Relaxed surfaces of TlRh2O4 (Pmmn)

Miller indices refer to the conventional cell with roughly a = 6.2 Å, b = 12.6 Å, c = 5.3 Å. A slab's termination, or an adsorbate's site, needn't be the most stable one. Unless it was free, the lattice is the bulk crystal's, which may come from another functional.

A (010) slab (16 O, 8 Rh and 4 Tl atoms), relaxed in r2SCAN with the first 10 atoms held:
28
Lattice="5.3073 0 0 0 6.1323 0 0 0 24.9808" pbc="T T F"
Tl 0.243 1.533 11.385
Tl 3.342 4.599 11.385
O 4.422 0.01 13.597
O 1.757 1.533 13.632
O 4.422 3.056 13.597
O 1.787 4.599 13.596
Rh 0.01 4.599 14.55
Rh 2.654 0 14.583
Rh 5.298 1.533 14.617
Rh 2.654 3.066 14.583
O 3.523 1.533 7.274
O 0.885 3.075 7.271
O 3.544 4.599 7.295
O 0.885 6.124 7.271
Rh 2.649 0 8.186
Rh 5.301 1.533 8.157
Rh 2.649 3.066 8.186
Rh 0.008 4.599 8.194
O 4.422 0.001 9.182
O 1.763 1.533 9.163
O 4.422 3.065 9.182
O 1.777 4.599 9.19
O 3.515 1.533 15.622
O 3.547 4.599 15.591
O 0.887 0.003 15.656
O 0.887 3.063 15.656
Tl 1.938 1.533 17.431
Tl 5.077 4.599 17.457
